Relaxed surfaces of RhFe5B2O12 (P21/m)

Miller indices refer to the conventional cell with roughly a = 10.1 Å, b = 8.6 Å, c = 4.5 Å, beta = 90.1°. A slab's termination, or an adsorbate's site, needn't be the most stable one. Unless it was free, the lattice is the bulk crystal's, which may come from another functional.

A (100) slab with O2H added as an adsorbate (16 B, 40 Fe, 1 H, 98 O and 8 Rh atoms, net moment 1 μB), relaxed in r2SCAN+U with the first 48 atoms held:
163
Lattice="-8.946 0 0 -4.473 -8.5681 0 0 0 33.8421" pbc="T T F"
O -7.705 -3.626 5.958
O -3.237 -3.625 5.957
O -7.713 -0.657 5.96
O -3.245 -0.657 5.959
O -12.191 -6.426 6.467
O -7.718 -6.426 6.467
Fe -6.924 -2.14 6.635
Fe -2.455 -2.14 6.632
Fe -8.757 -8.087 6.878
Fe -4.282 -8.089 6.877
Fe -8.752 -4.76 6.874
Fe -4.281 -4.762 6.874
O -10.076 -6.428 7.732
O -5.603 -6.427 7.733
O -9.888 -3.333 7.739
O -5.416 -3.332 7.741
O -5.419 -0.954 7.738
O -0.946 -0.954 7.736
B -11.519 -6.426 7.757
B -7.046 -6.426 7.757
B -9.264 -2.143 8.427
O -7.829 -2.142 8.425
B -4.791 -2.144 8.429
O -3.356 -2.142 8.425
O -12.139 -7.626 8.493
O -7.665 -7.626 8.492
O -7.667 -5.227 8.492
O -3.194 -5.226 8.492
Fe -6.672 -3.725 9.36
Fe -2.198 -3.725 9.359
Fe -6.67 -0.56 9.359
Fe -2.198 -0.56 9.358
Rh -9.032 -6.427 9.581
Rh -4.559 -6.427 9.582
O -9.866 -2.143 9.802
O -5.393 -2.143 9.803
O -10.154 -7.825 10.349
O -5.681 -7.826 10.348
O -10.155 -5.029 10.347
O -5.682 -5.028 10.347
O -7.72 -3.546 10.922
O -3.247 -3.546 10.921
O -7.72 -0.737 10.92
O -3.247 -0.737 10.92
O -8.043 -6.426 11.437
O -3.57 -6.426 11.437
Rh -8.863 -2.141 11.644
Rh -4.39 -2.142 11.644
Fe -11.192 -7.99 11.917
Fe -6.719 -7.99 11.917
Fe -11.191 -4.862 11.916
Fe -6.718 -4.862 11.916
B -8.663 -6.425 12.806
B -4.19 -6.425 12.805
O -10.215 -3.331 12.808
O -5.742 -3.33 12.808
O -5.743 -0.953 12.808
O -1.271 -0.952 12.808
O -10.09 -6.427 12.863
O -5.617 -6.426 12.863
O -3.367 -2.141 13.45
O -12.476 -7.605 13.498
O -8.003 -7.605 13.498
O -8.005 -5.246 13.497
O -3.532 -5.246 13.497
O -7.84 -2.141 13.45
B -6.388 -2.141 13.478
B -1.915 -2.141 13.478
Fe -8.975 -3.76 14.372
Fe -4.501 -3.761 14.371
Fe -8.976 -0.522 14.373
Fe -4.501 -0.522 14.373
Fe -11.176 -6.427 14.774
Fe -6.703 -6.424 14.775
O -5.823 -2.141 14.851
O -1.35 -2.141 14.85
O -10.108 -7.859 15.329
O -5.638 -7.859 15.329
O -10.111 -4.992 15.329
O -5.635 -4.992 15.329
O -8.009 -3.572 16.011
O -3.536 -3.573 16.01
O -8.007 -0.709 16.01
O -3.538 -0.712 16.012
O -12.297 -6.432 16.485
O -7.823 -6.421 16.486
Fe -6.941 -2.14 16.564
Fe -2.467 -2.142 16.569
Fe -9.142 -8.044 16.968
Fe -4.67 -8.044 16.967
Fe -9.144 -4.809 16.967
Fe -4.667 -4.807 16.967
O -10.104 -3.321 17.844
O -5.643 -3.323 17.849
O -1.161 -0.966 17.836
B -11.726 -6.425 17.855
O -10.278 -6.432 17.878
B -7.254 -6.427 17.857
O -5.803 -6.421 17.88
O -5.644 -0.957 17.856
O -12.371 -7.614 18.535
O -7.895 -7.615 18.522
O -7.902 -5.236 18.534
O -3.418 -5.232 18.52
B -9.446 -2.142 18.536
O -8.016 -2.139 18.49
B -4.982 -2.142 18.541
O -3.558 -2.142 18.481
Fe -6.917 -3.715 19.421
Fe -2.436 -3.716 19.433
Fe -6.911 -0.565 19.436
Fe -2.444 -0.572 19.417
Rh -9.254 -6.43 19.692
Rh -4.77 -6.419 19.686
O -10.055 -2.139 19.901
O -5.607 -2.146 19.914
O -10.399 -7.842 20.428
O -5.905 -7.829 20.397
O -10.396 -5.033 20.424
O -5.919 -5.01 20.409
O -7.996 -3.563 20.995
O -3.461 -3.547 20.994
O -7.988 -0.729 21.017
O -3.458 -0.742 20.986
O -8.247 -6.396 21.498
O -3.762 -6.443 21.509
Rh -9.015 -2.145 21.744
Rh -4.575 -2.143 21.751
Fe -6.903 -8.036 21.997
Fe -11.428 -4.856 22.02
Fe -6.929 -4.888 22.006
Fe -11.396 -7.966 22.053
O -5.941 -3.35 22.799
O -10.376 -3.341 22.816
O -1.392 -0.963 22.826
O -5.942 -0.945 22.827
O -10.289 -6.461 22.929
B -8.86 -6.456 22.873
O -5.809 -6.43 22.892
B -4.362 -6.413 22.904
O -8.188 -7.649 23.48
O -3.787 -5.187 23.523
O -12.68 -7.579 23.596
O -8.238 -5.265 23.597
O -7.996 -2.174 23.554
B -6.562 -2.151 23.551
O -3.492 -2.115 23.562
B -2.039 -2.121 23.563
Fe -4.739 -0.556 24.433
Fe -9.399 -3.865 24.502
Fe -4.882 -3.843 24.455
Fe -6.79 -6.416 24.681
Fe -0.334 -0.47 24.688
O -5.877 -2.165 24.829
Fe -11.165 -6.624 24.926
O -1.42 -2.165 24.863
O -9.954 -7.865 25.429
O -6.065 -7.889 25.385
O -10.481 -4.985 25.364
O -5.926 -4.972 25.372
O -8.05 -0.197 26.115
H -4.544 -7.131 26.309
O -12.526 -7.339 26.373

A (100) slab (16 B, 40 Fe, 96 O and 8 Rh atoms), relaxed in r2SCAN+U with the first 48 atoms held:
160
Lattice="-8.946 0 0 -4.473 -8.5681 0 0 0 33.8421" pbc="T T F"
O -7.705 -3.626 5.958
O -3.237 -3.625 5.957
O -7.713 -0.657 5.96
O -3.245 -0.657 5.959
O -12.191 -6.426 6.467
O -7.718 -6.426 6.467
Fe -6.924 -2.14 6.635
Fe -2.455 -2.14 6.632
Fe -8.757 -8.087 6.878
Fe -4.282 -8.089 6.877
Fe -8.752 -4.76 6.874
Fe -4.281 -4.762 6.874
O -10.076 -6.428 7.732
O -5.603 -6.427 7.733
O -9.888 -3.333 7.739
O -5.416 -3.332 7.741
O -5.419 -0.954 7.738
O -0.946 -0.954 7.736
B -11.519 -6.426 7.757
B -7.046 -6.426 7.757
B -9.264 -2.143 8.427
O -7.829 -2.142 8.425
B -4.791 -2.144 8.429
O -3.356 -2.142 8.425
O -12.139 -7.626 8.493
O -7.665 -7.626 8.492
O -7.667 -5.227 8.492
O -3.194 -5.226 8.492
Fe -6.672 -3.725 9.36
Fe -2.198 -3.725 9.359
Fe -6.67 -0.56 9.359
Fe -2.198 -0.56 9.358
Rh -9.032 -6.427 9.581
Rh -4.559 -6.427 9.582
O -9.866 -2.143 9.802
O -5.393 -2.143 9.803
O -10.154 -7.825 10.349
O -5.681 -7.826 10.348
O -10.155 -5.029 10.347
O -5.682 -5.028 10.347
O -7.72 -3.546 10.922
O -3.247 -3.546 10.921
O -7.72 -0.737 10.92
O -3.247 -0.737 10.92
O -8.043 -6.426 11.437
O -3.57 -6.426 11.437
Rh -8.863 -2.141 11.644
Rh -4.39 -2.142 11.644
Fe -11.192 -7.989 11.917
Fe -6.719 -7.989 11.917
Fe -11.191 -4.862 11.916
Fe -6.718 -4.862 11.916
B -8.663 -6.425 12.806
B -4.19 -6.425 12.806
O -10.215 -3.331 12.807
O -5.742 -3.331 12.807
O -5.743 -0.952 12.807
O -1.271 -0.952 12.807
O -10.09 -6.426 12.863
O -5.617 -6.427 12.863
O -7.84 -2.141 13.45
O -3.367 -2.141 13.45
O -12.476 -7.605 13.499
O -8.003 -7.605 13.499
O -8.005 -5.246 13.498
O -3.532 -5.246 13.497
B -6.388 -2.141 13.477
B -1.915 -2.141 13.477
Fe -8.975 -3.761 14.372
Fe -4.502 -3.761 14.372
Fe -8.975 -0.522 14.372
Fe -4.502 -0.522 14.373
Fe -11.177 -6.426 14.777
Fe -6.704 -6.426 14.777
O -5.823 -2.141 14.849
O -1.35 -2.141 14.849
O -10.109 -7.858 15.331
O -5.635 -7.858 15.331
O -10.108 -4.993 15.331
O -5.636 -4.993 15.331
O -8.008 -3.574 16.01
O -3.535 -3.574 16.009
O -8.008 -0.71 16.01
O -3.535 -0.709 16.01
O -12.294 -6.426 16.491
O -7.821 -6.427 16.491
Fe -6.94 -2.142 16.564
Fe -2.467 -2.141 16.564
Fe -9.142 -8.045 16.968
Fe -4.669 -8.046 16.968
Fe -9.142 -4.806 16.969
Fe -4.669 -4.806 16.968
O -10.112 -3.321 17.843
O -5.639 -3.321 17.843
O -5.641 -0.963 17.842
O -1.168 -0.963 17.842
B -11.729 -6.426 17.863
O -10.277 -6.426 17.891
B -7.256 -6.426 17.863
O -5.804 -6.426 17.891
O -12.374 -7.615 18.533
O -7.9 -7.615 18.533
O -7.902 -5.236 18.533
O -3.429 -5.237 18.533
B -9.454 -2.142 18.535
O -8.027 -2.141 18.477
B -4.98 -2.142 18.535
O -3.554 -2.141 18.477
Fe -6.925 -3.706 19.424
Fe -2.452 -3.706 19.425
Fe -6.925 -0.578 19.424
Fe -2.452 -0.578 19.424
Rh -9.254 -6.426 19.696
Rh -4.781 -6.426 19.696
O -5.601 -2.142 19.903
O -1.128 -2.142 19.903
O -10.397 -7.83 20.42
O -5.924 -7.831 20.42
O -10.397 -5.021 20.419
O -5.925 -5.022 20.419
O -7.963 -3.539 20.992
O -3.49 -3.538 20.993
O -7.963 -0.742 20.992
O -3.49 -0.742 20.992
O -8.251 -6.426 21.538
O -3.778 -6.425 21.538
Rh -9.085 -2.141 21.759
Rh -4.612 -2.14 21.759
Fe -11.447 -8.007 21.982
Fe -6.973 -8.007 21.982
Fe -11.446 -4.842 21.982
Fe -6.973 -4.842 21.981
O -10.45 -3.34 22.848
O -5.977 -3.34 22.848
O -5.978 -0.94 22.849
O -1.504 -0.941 22.849
O -10.288 -6.426 22.915
B -8.854 -6.423 22.913
O -5.815 -6.426 22.915
B -4.38 -6.423 22.912
O -12.697 -7.61 23.606
O -8.224 -7.612 23.605
O -8.23 -5.234 23.599
O -3.757 -5.232 23.599
O -8.041 -2.139 23.608
B -6.598 -2.14 23.584
O -3.567 -2.139 23.608
B -2.125 -2.14 23.583
Fe -9.365 -3.807 24.466
Fe -4.893 -3.806 24.466
Fe -4.887 -0.478 24.465
Fe -0.413 -0.48 24.464
Fe -11.192 -6.429 24.706
Fe -6.718 -6.43 24.707
O -5.926 -2.141 24.873
O -1.453 -2.142 24.873
O -10.399 -7.909 25.383
O -5.926 -7.911 25.383
O -10.412 -4.942 25.381
O -5.939 -4.942 25.381
